Relaxed structures: P2/c InTaO4(110) on Pm-3m LaAlO3(110)

1 cell of InTaO4(110) on 2 of LaAlO3(110), with [001] along [1-10]; the film is strained by +3.6% and +0.0% in the plane and −1.5% along its normal. The learned potential PET-MAD placed the film on the substrate, for up to three pairs of terminations. DFT then relaxed up to 6 Å on each side of the interface, with the rest of the substrate held and the rest of the film rigid, and the same atoms of each slab alone.

The interface (14 Al, 10 In, 14 La, 82 O and 10 Ta atoms), relaxed in r2SCAN+rVV10:
130
Lattice="0 5.3384 0 -7.5497 0 0 0 0 50.4" pbc="T T F"
O -5.662 4.324 6.817
O -1.887 4.324 6.817
O -7.549 2.528 7.718
O -3.774 2.528 7.718
La -3.774 5.275 7.782
La 0.001 5.275 7.782
Al -5.661 2.824 7.891
Al -1.886 2.824 7.891
O -5.661 1.278 9.026
O -1.886 1.278 9.026
O -5.662 3.895 9.343
O -1.887 3.895 9.343
Al -5.661 0.003 10.501
O -3.775 0.019 10.502
Al -1.887 0.003 10.501
O 0 0.019 10.502
La -3.777 2.647 10.527
La -0.002 2.647 10.527
O -5.662 1.38 11.795
O -1.887 1.38 11.795
O -5.66 4.064 11.909
O -1.885 4.064 11.909
La -3.775 0 13.177
La 0 0 13.177
Al -5.662 2.669 13.177
O -3.775 2.669 13.177
Al -1.887 2.669 13.177
O 0 2.669 13.177
O -5.662 1.335 14.512
O -1.887 1.335 14.512
O -5.662 4.004 14.512
O -1.887 4.004 14.512
Al -5.662 0 15.846
O -3.775 0 15.846
Al -1.887 0 15.846
O 0 0 15.846
La -3.775 2.669 15.846
La 0 2.669 15.846
O -5.662 1.335 17.181
O -1.887 1.335 17.181
O -5.662 4.004 17.181
O -1.887 4.004 17.181
La -3.775 0 18.516
La 0 0 18.516
Al -5.662 2.669 18.516
O -3.775 2.669 18.516
Al -1.887 2.669 18.516
O 0 2.669 18.516
O -1.933 1.279 19.797
O -5.698 4.078 19.776
O -5.61 1.401 19.93
O -1.848 3.954 19.907
La -0.005 2.66 21.146
Al -1.887 0.011 21.209
O -7.543 0.124 21.177
La -3.778 2.677 21.153
O -3.772 5.221 21.208
Al -5.669 5.32 21.216
O -1.981 1.432 22.417
O -5.769 3.851 22.359
O -1.713 4.069 22.626
O -5.531 1.225 22.7
Al -1.847 2.626 23.782
Al -5.633 2.734 23.799
O -7.508 2.348 23.924
O -3.738 2.989 23.85
La -3.948 0.007 24.016
La -0.203 5.325 24.037
O -6.032 4.162 24.926
O -2.292 1.259 25.03
O -1.649 3.608 25.406
O -5.09 1.82 25.542
Ta -3.371 2.641 26.092
In -7.177 2.769 26.139
O -3.918 4.359 26.58
O -0.151 0.817 26.706
O -2.992 1.88 27.757
O -6.763 3.744 27.908
In -3.913 0.039 28.42
Ta -0.136 0.111 28.442
O -1.827 4.597 28.615
O -5.769 1.088 28.677
O -0.5 1.788 29.442
O -4.428 3.552 29.476
Ta -6.144 2.771 29.666
In -2.377 2.765 29.701
O -7.069 4.469 30.234
O -3.312 0.91 30.374
O -6.013 2.017 31.389
O -2.251 3.819 31.539
In -6.978 0.166 32.078
Ta -3.211 0.164 32.114
O -1.303 1.16 32.312
O -4.916 4.702 32.281
O -3.569 1.853 33.104
O -7.506 3.647 33.138
In -5.445 2.845 33.341
Ta -1.661 2.845 33.305
O -2.617 4.531 33.88
O -6.407 0.994 34.029
O -1.571 2.085 35.042
O -5.359 3.887 35.191
In -2.536 0.234 35.731
Ta -6.319 0.232 35.767
O -0.474 4.77 35.934
O -4.41 1.228 35.965
O -6.677 1.921 36.757
O -3.064 3.716 36.791
Ta -4.769 2.913 36.958
In -1.003 2.913 36.994
O -5.725 4.599 37.532
O -1.965 1.062 37.682
O -4.671 2.123 38.679
O -0.911 3.975 38.834
In -5.622 0.293 39.374
Ta -1.828 0.312 39.416
O -7.468 1.31 39.639
O -3.529 4.838 39.594
O -2.193 2.008 40.388
O -6.135 3.801 40.398
In -4.071 2.961 40.573
Ta -0.298 3.016 40.626
O -1.184 4.744 41.221
O -4.897 1.091 41.317
O -0.275 2.39 42.355
O -4.249 3.778 42.46
Ta -4.606 0.156 42.907
In -0.831 0.516 42.976
O -6.369 0.173 43.629
O -2.878 0.654 43.556

The strained slab of P2/c InTaO4(110) alone (10 In, 40 O and 10 Ta atoms), relaxed in r2SCAN+rVV10:
60
Lattice="0 5.3384 0 -7.5497 0 0 0 0 32" pbc="T T F"
O -1.61 2.897 6.89
O -5.104 2.403 6.971
In -7.15 2.565 7.537
Ta -3.374 2.906 7.615
O -3.737 4.618 8.067
O -0.162 0.694 8.171
O -3.083 1.985 9.21
O -6.799 3.675 9.31
Ta -0.136 0.065 9.901
In -3.91 0.109 9.955
O -5.791 1.067 10.14
O -1.849 4.619 10.13
O -0.517 1.767 10.898
O -4.462 3.575 10.944
Ta -6.164 2.76 11.116
In -2.371 2.785 11.155
O -7.077 4.439 11.695
O -3.32 0.952 11.857
O -6.018 2.016 12.853
O -2.256 3.818 13.002
In -6.983 0.165 13.542
Ta -3.216 0.163 13.578
O -4.921 4.701 13.744
O -1.308 1.159 13.776
O -3.574 1.852 14.568
O -7.511 3.647 14.601
In -5.45 2.844 14.804
Ta -1.667 2.844 14.769
O -2.622 4.53 15.343
O -6.412 0.993 15.493
O -1.576 2.084 16.506
O -5.364 3.887 16.655
Ta -6.324 0.231 17.23
In -2.541 0.233 17.195
O -4.416 1.228 17.428
O -0.48 4.769 17.397
O -6.682 1.92 18.221
O -3.069 3.715 18.254
Ta -4.774 2.912 18.422
In -1.008 2.912 18.457
O -5.73 4.598 18.996
O -1.97 1.061 19.146
O -4.676 2.122 20.143
O -0.916 3.974 20.298
In -5.627 0.292 20.838
Ta -1.833 0.312 20.88
O -7.473 1.31 21.103
O -3.534 4.838 21.058
O -2.198 2.007 21.852
O -6.14 3.8 21.861
In -4.076 2.961 22.037
Ta -0.303 3.015 22.089
O -1.189 4.743 22.684
O -4.903 1.091 22.78
O -0.28 2.389 23.819
O -4.254 3.777 23.924
Ta -4.612 0.155 24.37
In -0.836 0.515 24.439
O -2.884 0.653 25.02
O -6.374 0.172 25.093
